Relaxed crystal structures

NaLaCu2As2 (Pnnm), relaxed in r2SCAN:
{"group": "Pnnm", "cell": {"a": 7.144, "b": 8.302, "c": 4.211}, "sites": [["La", "2a", 0, 0, 0], ["Na", "2c", 0, 0.5, 0], ["Cu", "4g", 0.6601, 0.2424, 0], ["As", "4g", 0.3233, 0.2683, 0]]}

CaMgCu2As2 (Pnnm), relaxed in r2SCAN:
{"group": "Pnnm", "cell": {"a": 7.182, "b": 7.548, "c": 4.078}, "sites": [["Ca", "2a", 0, 0, 0], ["Mg", "2c", 0, 0.5, 0], ["Cu", "4g", 0.664, 0.238, 0], ["As", "4g", 0.3344, 0.2403, 0]]}
